Relaxed structures: amorphous Al40Zr31Ta29 oxide

A learned potential made each cell by melting and quenching, and DFT then relaxed it at 0 K.

A cell of the glass, with its volume free (Al14O68Ta10Zr11), relaxed in r2SCAN+rVV10:
103
Lattice="10.9983 0 0 0 10.9983 0 0 0 10.9983" pbc="T T T"
Ta 5.671 7.532 0.046
O 2.979 9.879 0.235
O 10.264 1.278 0.732
O 1.236 4.64 0.705
O 7.56 7.207 0.875
O 1.908 1.886 0.991
O 9.007 3.698 0.967
O 4.895 6.102 1.051
O 3.811 3.738 1.205
Al 10.882 8.97 1.269
O 9.123 9.34 1.303
O 5.67 8.879 1.395
O 6.3 4.1 1.452
Zr 10.559 5.576 1.507
O 4.497 0.622 1.688
O 0.822 10.366 1.79
Al 2.002 3.514 1.894
Ta 2.828 10.531 1.92
O 0.092 7.391 2.004
Al 0.422 1.236 2.121
Ta 7.488 8.798 2.06
O 7.418 1.723 2.483
Ta 7.842 3.632 2.496
O 0.369 3.186 2.687
O 3.291 9 2.796
Ta 4.761 4.693 2.891
O 9.073 5.254 2.962
O 2.026 0.981 3.231
Ta 5.628 0.959 3.175
O 7.046 10.393 3.218
O 2.867 4.068 3.344
O 5.092 2.711 3.451
O 10.33 1.063 3.609
O 4.332 6.345 3.649
O 7.72 7.81 3.572
O 6.703 4.646 3.828
O 8.751 3.021 4.179
O 4.258 0.052 4.298
Al 10.669 2.82 4.332
Zr 8.486 0.709 4.364
Al 3.751 9.199 4.463
O 6.63 1.341 5.007
Zr 8.684 5.333 4.967
O 2.153 10.014 4.973
Ta 2.476 0.944 5.119
Al 2.777 3.727 5.094
Al 7.159 8.616 5.06
O 5.421 8.801 5.077
O 1.326 2.56 5.152
O 4.47 4.497 5.214
O 10.44 4.276 5.392
Al 3.774 6.196 5.386
O 2.164 5.338 5.612
O 10.283 6.659 5.619
O 8.4 9.78 5.576
O 3.743 2.241 5.709
O 3.153 7.897 5.675
Zr 5.893 3.098 5.793
O 7.806 7.142 5.926
O 9.424 1.364 6.093
Al 0.504 5.464 6.195
O 7.314 4.666 6.471
Al 4.818 8.339 6.72
O 10.686 9.908 6.669
O 4.937 6.546 6.798
Zr 1.731 9.26 6.829
O 1.718 0.521 6.912
Zr 9.527 8.124 6.856
O 3.814 9.638 7.335
Ta 9.485 0.189 7.523
O 6.386 8.541 7.548
O 5.881 2.571 7.615
Zr 6.803 6.289 7.633
O 0.457 7.746 7.652
O 0.778 5.076 7.853
O 7.619 0.4 7.951
O 8.672 6.894 8.369
Al 1.396 1.231 8.482
O 8.918 9.42 8.485
Al 7.03 9.801 8.641
O 10.606 1.065 8.798
O 1.84 9.461 8.858
Al 6.391 1.573 8.977
O 1.767 2.829 9.059
O 5.674 10.904 9.285
O 2.876 0.753 9.36
Al 0.972 8.042 9.362
Zr 3.845 9.958 9.377
Ta 1.339 4.771 9.583
O 6.219 5.944 9.646
O 7.892 2.134 9.811
O 10.578 3.814 9.798
O 3.354 4.437 9.816
O 4.408 8.045 9.788
O 1.668 6.594 9.914
O 7.05 8.745 10.086
O 5.249 2.481 10.177
Zr 8.902 7.799 10.233
Zr 3.213 2.36 10.49
O 10.79 8.653 10.498
Ta 9.55 2.489 10.554
Zr 5.212 4.471 10.698
O 9.772 6.136 10.843

A cell of the glass, with its volume free (Al14O66Ta10Zr10), relaxed in r2SCAN+rVV10:
100
Lattice="10.6156 0 0 0 10.6156 0 0 0 10.6156" pbc="T T T"
O 3.414 4.439 0.087
O 6.895 4.614 0.145
O 1.983 9.409 0.135
O 8.631 1.053 0.223
Zr 4.117 9.282 0.169
O 9.927 3.613 0.342
Al 1.79 0.787 0.488
O 5.336 2.522 0.587
Ta 7.194 10.354 0.562
Ta 1.258 4.389 0.69
O 2.225 6.447 0.705
Ta 8.688 5.093 0.925
O 7.638 8.716 1.188
O 10.555 5.812 1.281
Zr 0.793 7.852 1.257
O 0.157 0.378 1.388
O 5.5 10.482 1.506
Al 6.219 3.578 1.631
Ta 3.922 5.952 1.596
Zr 9.453 2.132 1.848
O 4.093 8.02 1.785
O 7.96 3.471 2.041
O 2.441 1.297 2.242
O 2.509 4.469 2.222
O 7.962 6.197 2.248
O 0.603 3.118 2.336
O 7.782 0.48 2.457
O 5.289 4.853 2.479
Al 8.199 7.86 2.609
O 9.95 7.968 2.679
O 1.771 9.015 2.671
O 5.604 2.499 3.245
Al 2.254 2.909 3.197
Zr 1.017 0.236 3.433
O 3.476 6.46 3.446
Zr 5.818 0.53 3.461
O 9.789 1.435 3.845
Ta 3.239 8.38 3.902
O 4.645 9.61 3.927
O 7.648 8.931 3.977
Al 8.633 10.6 4.047
O 3.325 3.753 4.432
Al 10.457 7.927 4.394
Ta 5.367 4.128 4.509
O 7.121 4.682 4.507
O 10.129 9.695 4.517
O 1.632 1.836 4.632
O 1.404 7.24 4.566
O 7.294 0.783 4.925
O 2.218 9.908 4.885
O 9.154 6.995 5.094
Zr 2.504 5.617 5.236
O 0.701 4.486 5.381
O 4.644 5.479 5.631
O 3.655 7.693 5.647
Al 7.85 8.127 5.558
Zr 10.605 2.681 5.727
O 4.159 1.222 5.913
O 8.625 3.127 6.034
O 6.826 6.803 5.978
O 5.819 3.02 6.115
Al 7.277 1.995 6.225
Zr 8.241 5.283 6.161
Ta 2.479 0.532 6.353
Al 5.153 7.163 6.459
O 5.772 8.939 6.767
O 0.613 1.066 6.856
O 8.48 8.899 7.015
Al 4.433 2.525 7.211
O 2.198 5.706 7.261
O 7.316 0.846 7.521
O 9.731 6 7.529
O 2.743 9.964 7.71
O 2.693 2.075 7.775
O 0.229 3.356 7.759
Al 0.593 5.081 7.815
O 7.233 4.899 7.875
Ta 6.921 9.716 7.997
O 5.035 6.415 8.065
O 0.597 8.179 8.267
O 4.154 3.966 8.419
Al 1.059 1.985 8.515
O 5.142 1.733 8.626
Zr 9.362 7.772 8.721
O 7.136 7.701 8.804
Al 1.951 8.997 8.908
Zr 3.308 5.826 9.077
Ta 6.566 5.965 9.261
O 3.369 7.981 9.329
O 8.436 9.788 9.421
O 0.642 0.538 9.484
O 1.205 5.164 9.483
O 5.89 9.847 9.728
Ta 4.034 2.51 9.897
O 8.602 6.2 9.986
O 1.783 2.57 10.321
Al 9.906 10.427 10.325
O 3.463 0.661 10.406
O 5.027 6.343 10.606
O 10.138 8.61 10.586

A cell of the glass, with its volume free (Al14O68Ta10Zr11), relaxed in r2SCAN+rVV10:
103
Lattice="10.9313 0 0 0 10.9313 0 0 0 10.9313" pbc="T T T"
Al 5.153 4.795 0.024
O 0.467 2.923 0.093
Al 3.726 9.416 0.144
O 6.983 1.452 0.173
O 2.933 2.341 0.292
Zr 6.141 7.557 0.335
O 7.306 9.596 0.281
O 7.914 4.391 0.373
Ta 0.82 7.283 0.36
O 2.361 8.259 0.551
Ta 1.362 1.177 0.711
O 5.402 3.206 0.669
O 2.798 10.85 0.745
Zr 2.048 4.148 0.906
Zr 4.637 1.335 0.956
O 9.972 6.122 1.03
Ta 7.45 2.938 1.378
O 5.573 5.865 1.379
O 4.877 9.126 1.513
O 1.467 5.938 1.937
O 9.123 2.323 1.951
Al 6.801 9.866 1.992
O 0.114 8.144 2.094
O 6.922 7.965 2.189
O 0.324 0.5 2.255
O 6.036 0.554 2.415
O 1.426 2.675 2.37
O 3.375 4.332 2.52
O 3.786 1.387 2.922
O 6.715 3.755 2.919
Zr 10.458 6.166 3.014
Al 4.077 8.704 3.082
O 3.926 6.996 3.152
O 2.532 9.49 3.232
Zr 0.644 9.654 3.231
Ta 10.589 2.405 3.297
O 10.192 4.238 3.442
Zr 5.358 5.254 3.384
Al 2.583 5.943 3.377
O 7.957 9.837 3.357
O 9.071 7.129 4.017
Ta 7.485 8.106 4.069
O 5.292 9.514 4.115
Zr 2.956 2.881 4.155
Ta 5.056 0.536 4.254
O 9.603 1.275 4.381
O 1.164 6.497 4.357
O 6.323 6.603 4.381
O 3.54 5.005 4.652
O 4.956 2.509 4.845
O 1.001 2.56 4.812
O 10.604 9.452 4.966
O 3.504 0.411 5.374
O 6.657 0.788 5.387
Al 8.402 1.032 5.563
O 2.195 8.73 5.884
O 7.82 8.7 5.889
Al 1.407 7.19 5.978
O 5.55 4.608 6.187
O 8.132 2.666 6.284
O 2.844 3.255 6.283
Al 3.69 4.811 6.405
Ta 9.538 9.048 6.493
O 10.483 4.021 6.576
Zr 6.111 2.575 6.653
Al 1.109 3.002 6.694
O 9.146 0.025 6.814
Zr 2.316 10.406 6.816
O 2.413 6.041 6.853
O 10.83 7.484 6.862
O 7.986 5.76 7.153
O 1.002 1.3 7.27
O 5.394 7.303 7.45
Ta 8.888 4.102 7.522
Ta 6.133 5.629 7.822
O 0.424 9.796 7.851
O 3.695 9.854 8.037
O 4.224 4.862 8.149
O 6.125 1.246 8.181
O 6.954 3.746 8.211
O 9.172 8.5 8.333
O 1.326 3.888 8.415
Al 4.989 8.736 8.376
Zr 10.393 0.669 8.507
Al 0.047 8.199 8.594
O 9.784 2.624 8.73
O 6.556 9.446 8.718
Zr 2.407 5.546 8.877
O 9.583 5.034 9.245
O 1.443 7.349 9.223
O 8.711 10.782 9.536
Ta 6.746 0.184 9.598
Al 10.911 3.838 9.596
O 6.03 5.788 9.777
O 4.573 8.192 10.035
Al 8.647 8.947 10.021
O 0.519 0.404 10.204
O 8.004 7.282 10.436
O 10.442 8.433 10.397
O 0.953 5.344 10.484
O 4.951 10.847 10.452
O 3.455 5.033 10.636
Al 8.825 5.752 10.687

A cell of the glass, with its volume free (Al14O68Ta10Zr11), relaxed in r2SCAN+rVV10:
103
Lattice="10.6847 0 0 0 10.6847 0 0 0 10.6847" pbc="T T T"
Ta 5.735 7.405 0.016
O 8.616 3.518 0.229
Al 4.266 4.446 0.189
O 2.439 4.806 0.245
O 5.543 9.541 0.218
O 5.958 3.593 0.318
O 9.264 0.136 0.514
O 6.706 1.342 0.457
O 1.051 1.362 0.562
Ta 10.003 2.061 0.582
O 1.793 9.47 0.766
O 7.254 6.884 1.107
O 9.71 8.144 1.172
O 4.474 7.506 1.413
Al 7.273 2.902 1.475
O 1.238 6.595 1.5
Al 2.093 0.431 1.57
O 3.848 0.693 1.564
Ta 5.654 0.197 1.743
O 0.394 3.437 1.847
Al 0.729 8.319 1.823
Al 9.044 9.673 1.853
O 4.08 4.196 1.963
O 8.888 2.149 2.175
Zr 2.038 4.778 2.226
O 7.364 9.776 2.372
O 6.85 4.276 2.617
O 6.122 1.852 2.734
Al 7.186 5.972 2.672
O 10.525 9.761 2.741
O 5.007 9.615 3.12
Zr 3.727 7.921 3.226
O 1.914 8.656 3.187
O 1.556 0.998 3.285
O 8.779 6.256 3.271
Zr 5.097 3.375 3.557
Zr 10.3 2.882 3.726
O 3.099 6.042 3.739
O 6.055 6.852 3.772
O 0.647 4.89 3.92
O 2.914 3.458 4.012
Al 0.996 10.059 4.03
O 9.468 1.205 4.336
Zr 6.624 8.918 4.275
O 8.552 9.163 4.739
Ta 9.827 5.919 4.757
O 0.002 7.56 4.815
O 9.066 3.945 4.938
O 4.631 1.833 4.99
O 2.595 10.226 4.968
O 6.694 0.046 5.132
Zr 2.572 1.645 5.121
O 5.892 4.515 5.134
O 4.409 8.15 5.229
Zr 2.388 4.979 5.356
Ta 8.638 0.185 5.58
O 0.76 2.662 5.58
O 0.072 10.178 5.61
Ta 5.475 6.347 5.788
Al 5.832 1.21 6.212
O 8.512 6.02 6.158
O 6.662 7.933 6.175
Al 0.067 8.564 6.25
O 7.57 1.958 6.252
O 0.693 5.501 6.372
O 3.763 5.981 6.44
Zr 7.627 4.014 6.599
Zr 3.289 9.367 6.603
O 2.811 3.429 6.748
O 1.694 8.091 6.884
O 5.14 10.285 7.028
O 2.823 0.76 7.056
O 6.408 5.719 7.307
O 8.795 10.206 7.392
O 5.264 2.299 7.514
Zr 0.529 3.624 7.539
O 9.971 7.608 7.53
Zr 7.866 7.384 7.754
O 9.349 4.19 7.913
Al 0.895 6.746 7.878
Ta 3.27 2.25 8.222
O 7.221 3.553 8.66
O 1.147 5.167 8.691
O 1.528 2.482 8.843
O 5.992 8.173 8.848
O 3.381 9.312 8.797
O 6.842 0.51 8.879
Ta 5.34 10.043 8.95
O 0.449 9.965 9.013
Ta 9.376 10.428 9.215
O 9.662 1.663 9.337
O 4.208 3.423 9.43
O 7.783 6.214 9.428
O 4.347 0.977 9.477
Ta 6.008 2.366 9.489
Al 8.625 4.611 9.537
O 1.383 7.439 9.511
O 8.544 8.635 9.592
Al 1.853 9.108 9.711
O 4.894 5.928 10.117
O 9.957 5.744 10.378
Al 1.097 5.903 10.405
Al 8.873 7.149 10.672

A cell of the glass, with its volume free (Al14O68Ta10Zr11), relaxed in r2SCAN+rVV10:
103
Lattice="10.9011 0 0 0 10.9011 0 0 0 10.9011" pbc="T T T"
O 2.375 1.02 0.24
O 8.235 5.247 0.211
Al 7.322 9.55 0.199
O 10.481 3.815 0.419
O 2.679 5.471 0.884
O 8.974 9.957 0.926
Zr 7.852 3.332 0.972
Zr 1.127 2.494 1.074
O 5.426 6.813 1.127
O 0.77 8.992 1.088
O 10.863 0.901 1.164
O 5.96 3.322 1.421
Ta 9.805 5.773 1.499
Zr 1.924 10.508 1.592
O 6.526 10.125 1.665
Al 9.447 0.329 2.007
O 3.64 9.686 2.213
O 8.513 1.83 2.263
O 0.556 5.611 2.404
O 9.381 7.353 2.356
O 2.392 3.394 2.487
O 8.902 4.353 2.541
Al 4.876 6.788 2.72
O 1.792 1.057 2.888
O 4.967 1.31 2.871
Ta 2.377 5.341 2.871
Ta 5.24 10.339 2.909
O 4.53 5.013 3.029
Ta 5.3 3.208 3.221
O 3.191 7.023 3.468
O 5.631 8.181 3.524
O 9.803 10.439 3.625
Al 8.9 2.959 3.733
O 10.647 2.284 3.993
O 6.936 3.379 4.039
O 0.975 8.254 4.106
Zr 9.998 8.337 4.113
Zr 1.91 2.462 4.41
O 1.898 4.731 4.623
O 3.989 3.012 4.738
O 5.893 10.41 4.723
Al 10.034 0.834 4.843
O 9.078 6.644 4.941
O 8.362 1.431 5.001
Al 2.437 7.958 5.017
O 3.848 9.057 5.302
O 2.499 0.818 5.372
O 9.084 3.802 5.379
O 6.089 6.434 5.374
Ta 5.655 8.341 5.466
O 7.426 8.946 5.871
O 6.06 2.072 6.105
Al 7.63 2.914 6.076
O 10.074 8.814 6.157
Zr 7.057 0.233 6.293
Ta 9.172 5.458 6.336
O 2.533 6.688 6.263
O 10.766 0.672 6.411
Al 4.555 2.883 6.411
Al 1.724 5.048 6.501
O 1.55 3.187 6.555
O 0.053 5.58 6.595
O 1.871 9.101 6.639
Zr 3.333 10.681 6.792
O 7.32 4.489 6.895
O 4.626 4.549 7.038
Al 8.61 8.539 7.142
Ta 5.952 5.838 7.221
O 5.081 7.603 7.254
Al 0.788 1.85 7.406
O 7.985 6.818 7.396
O 5.504 10.423 7.378
O 3.857 1.77 7.543
O 8.023 1.831 7.52
O 8.499 10.309 7.588
Zr 0.262 9.758 7.673
O 1.762 0.527 8.124
Zr 2.673 7.649 8.16
O 2.069 5.434 8.379
O 10.509 2.289 8.64
O 3.575 9.423 8.599
O 9.368 4.965 8.651
O 9.488 8.099 8.668
Ta 8.804 0.882 8.984
O 1.053 8.429 9.059
Al 5.133 10.069 9.121
O 6.5 6.196 9.235
O 10.282 10.579 9.434
Zr 3.444 1.839 9.533
Ta 8.494 6.525 9.479
Al 9.921 3.599 9.633
O 3.894 6.711 9.634
O 4.352 3.714 9.758
O 7.474 0.028 9.935
O 4.828 0.63 9.995
Ta 2.978 4.932 10.001
O 8.494 2.539 10.122
O 5.861 8.872 10.14
O 1.873 3.301 10.165
Al 5.447 7.172 10.384
O 10.277 6.629 10.693
O 8.1 7.96 10.721
Zr 10.261 8.779 10.665

A cell of the glass, with its volume free (Al14O68Ta10Zr11), relaxed in r2SCAN+rVV10:
103
Lattice="10.7175 0 0 0 10.7175 0 0 0 10.7175" pbc="T T T"
Al 7.248 9.802 0.079
Ta 2.039 7.593 0.301
O 7.264 6.28 0.482
O 4.634 0.762 0.559
O 1.137 9.192 0.621
O 7.464 0.678 0.673
Zr 1.184 2.873 0.838
O 1.8 4.773 0.783
Al 0.521 0.078 0.879
Zr 5.464 7.136 1.024
Ta 8.335 2.225 1.146
O 3.329 3.021 1.448
O 6.727 8.771 1.4
O 4.465 5.415 1.547
O 9.997 3.335 1.595
O 6.955 3.436 1.581
Ta 8.51 7.519 1.621
O 1.709 1.103 1.681
O 9.787 0.565 1.771
O 9.625 6.022 1.906
O 2.24 7.017 2.075
Zr 3.702 1.023 2.382
O 9.433 8.741 2.689
Zr 2.882 4.883 2.781
O 4.736 7.926 2.809
O 2.968 9.853 2.76
O 1.245 3.514 2.986
O 7.195 7.056 2.995
Ta 10.083 4.595 3.155
O 5.531 1.67 3.294
O 8.233 1.951 3.407
Zr 6.249 3.574 3.437
Ta 2.833 8.23 3.614
Zr 9.285 10.598 3.627
Al 6.094 8.683 3.684
O 7.346 9.961 3.773
O 4.248 3.811 3.918
O 8.312 4.644 3.938
O 0.511 5.757 4.005
O 2.911 1.693 4.127
Al 1.231 2.256 4.274
O 3.283 6.213 4.275
O 1.09 8.393 4.316
O 0.364 0.71 4.419
O 4.985 10.017 4.54
Al 7.442 6.318 4.594
O 10.311 3.174 4.778
Zr 6.421 0.735 4.915
O 6.146 5.211 5.032
Al 8.666 2.593 5.191
O 6.284 7.705 5.216
O 8.851 6.919 5.366
O 3.554 8.317 5.407
Al 3.697 2.784 5.457
O 6.852 2.843 5.459
Zr 10.715 7.179 5.517
O 8.493 0.834 5.552
O 1.906 3.031 5.842
Zr 4.369 6.415 6.001
O 9.925 9.582 5.969
Al 0.586 10.689 6.012
O 4.59 1.257 6.118
Ta 4.048 10.048 6.347
O 2.252 10.297 6.257
O 4.444 4.095 6.539
Al 6.193 4.167 6.532
O 0.305 5.23 6.571
O 6.67 10.069 6.552
Ta 0.32 3.369 6.928
Al 6.621 8.235 6.902
Al 8.449 10.31 6.917
O 9.127 3.024 6.993
O 2.794 6.311 7.139
O 0.425 1.277 7.267
O 6.313 6.405 7.375
O 4.85 8.431 7.399
O 0.223 7.501 7.538
O 8.203 8.616 7.764
O 7.186 4.153 7.986
O 8.68 0.777 8.287
Zr 1.342 5.897 8.353
O 3.878 10.414 8.422
Al 7.931 2.501 8.471
O 0.953 3.852 8.65
O 6.267 1.865 8.705
Al 10.389 0.722 8.775
Ta 9.672 8.042 8.924
O 10.525 9.72 8.911
O 8.756 6.303 9.036
Ta 6.901 5.799 9.165
Al 4.762 8.815 9.166
Ta 4.789 1.079 9.451
O 3.56 2.56 9.496
O 5.748 7.365 9.641
O 6.032 9.967 9.581
O 2.891 6.123 9.776
O 5.606 4.647 9.94
O 0.479 7.059 9.965
O 8.596 2.814 10.093
O 0.376 1.302 10.263
Zr 3.773 4.314 10.514
O 3.735 8.41 10.639
O 8.715 8.655 10.633
